Relaxed surfaces of IrNi3S8 (P-3m1)

Miller indices refer to the conventional cell with roughly a = 6.8 Å, c = 5.0 Å. A slab's termination, or an adsorbate's site, needn't be the most stable one. Unless it was free, the lattice is the bulk crystal's, which may come from another functional.

A (0001) slab (3 Ir, 9 Ni and 24 S atoms), relaxed in r2SCAN:
36
Lattice="6.8263 0 0 -3.4132 5.9118 0 0 0 26.5147" pbc="T T F"
S 1.759 1.016 7.227
S 5.067 1.016 7.227
S 3.413 3.88 7.227
S 0 3.941 7.269
Ir 0 0 8.44
Ni 3.413 0.003 8.415
Ni 1.709 2.955 8.415
Ni 5.118 2.955 8.415
S 3.413 1.971 9.491
S 0 2.025 9.585
S -1.66 4.899 9.585
S 1.66 4.899 9.585
S 1.751 1.011 12.076
S 5.075 1.011 12.076
S 3.413 3.89 12.076
S 0 3.941 12.155
Ir 0 0 13.257
Ni 3.413 0 13.257
Ni -1.707 2.956 13.257
Ni 1.707 2.956 13.257
S 0 2.022 14.438
S 3.413 1.971 14.36
S -1.662 4.901 14.438
S 1.662 4.901 14.438
S 1.753 1.012 16.93
S 5.073 1.012 16.93
S 3.413 3.887 16.93
S 0 3.941 17.024
Ir 0 0 18.075
Ni -1.704 2.957 18.1
Ni 1.704 2.957 18.1
Ni 0 5.909 18.1
S 3.413 1.971 19.246
S 0 2.032 19.288
S -1.654 4.896 19.288
S 1.654 4.896 19.288
